Relaxed structures from a DFT study of the aqueous cleavage of the Si-O bond of Si(CH3)2(OH)-OSiH3 (a cluster model of a low-k organosilicate) by OH⁻; 3 further explicit waters

They can include metastable forms and fragments. Learned potentials proposed many of the starting structures.

The reactants' complex (2 C, 17 H, 6 O and 2 Si atoms, charge -1, singlet), relaxed in B3LYP-D4 in a continuum of water:
27
pbc="F F F"
C 2.36 -1.367 0.392
Si 0.577 -0.93 0.731
C -0.335 -2.383 1.466
O -0.164 -0.342 -0.577
O 0.609 0.251 1.93
Si 0.145 1.808 2.131
O -0.341 -1.885 -2.717
O -1.846 2.643 -2.056
O -2.651 0.461 -0.471
O 0.806 1.718 -1.87
H 2.869 -1.715 1.306
H 2.911 -0.493 0.006
H 2.428 -2.17 -0.361
H 0.152 -2.737 2.39
H -1.375 -2.11 1.71
H -0.363 -3.224 0.754
H -2.237 1.928 -1.504
H 0.807 2.701 1.145
H -1.326 1.958 1.982
H 0.532 2.236 3.498
H 0.327 -1.548 -3.33
H -0.257 -1.302 -1.903
H -0.887 2.421 -2.05
H -1.697 0.123 -0.467
H -2.805 0.778 0.432
H 0.479 0.918 -1.344
H 1.283 2.261 -1.225

The products' complex (2 C, 17 H, 6 O and 2 Si atoms, charge -1, singlet), relaxed in B3LYP-D4 in a continuum of water:
27
pbc="F F F"
C -0.7 -2.494 -2.35
Si 0.074 -1.115 -1.382
C 1.89 -1.368 -1.057
O -0.727 -0.996 0.067
O 0.211 0.931 1.526
Si 1.405 0.657 2.576
O -3.258 0.183 0.26
O -2.119 2.034 2.057
O -0.146 0.28 -2.261
O 0.566 2.376 -0.647
H -0.586 -3.453 -1.82
H -0.225 -2.592 -3.339
H -1.777 -2.313 -2.503
H 2.31 -0.511 -0.504
H 2.45 -1.47 -2.001
H 2.061 -2.277 -0.456
H -0.358 -0.281 0.689
H 1.094 1.17 3.946
H 2.688 1.308 2.165
H 1.705 -0.8 2.729
H -2.426 -0.317 0.102
H -2.077 2.94 1.718
H -1.202 1.652 1.894
H -2.97 0.89 0.879
H 0.131 1.105 -1.786
H 1.507 2.594 -0.72
H 0.48 1.865 0.217

An intermediate (2 C, 17 H, 6 O and 2 Si atoms, charge -1, singlet), relaxed in B3LYP-D4 in a continuum of water:
27
pbc="F F F"
C 1.5 -0.419 0.276
Si 0.095 0.497 -0.592
C 0.173 0.737 -2.461
O -1.37 1.021 0.151
O -0.817 -1.178 -0.771
Si -0.774 -2.393 -1.838
O 1.371 2.224 2.5
O 0.827 2.084 -0.123
O -1.371 -1.916 1.849
O -1.045 0.817 2.88
H 1.181 -0.731 1.284
H 1.763 -1.337 -0.271
H 2.405 0.196 0.386
H 0.571 1.721 -2.75
H 0.82 -0.03 -2.921
H -0.827 0.625 -2.911
H -2.063 0.36 0
H -1.361 -3.622 -1.232
H 0.612 -2.735 -2.274
H -1.552 -2.103 -3.078
H 2.193 1.728 2.628
H 1.201 2.189 1.514
H 0.269 2.839 -0.361
H -1.205 -1.081 2.33
H -1.178 -1.689 0.907
H -1.261 0.965 1.928
H -0.157 1.231 2.949
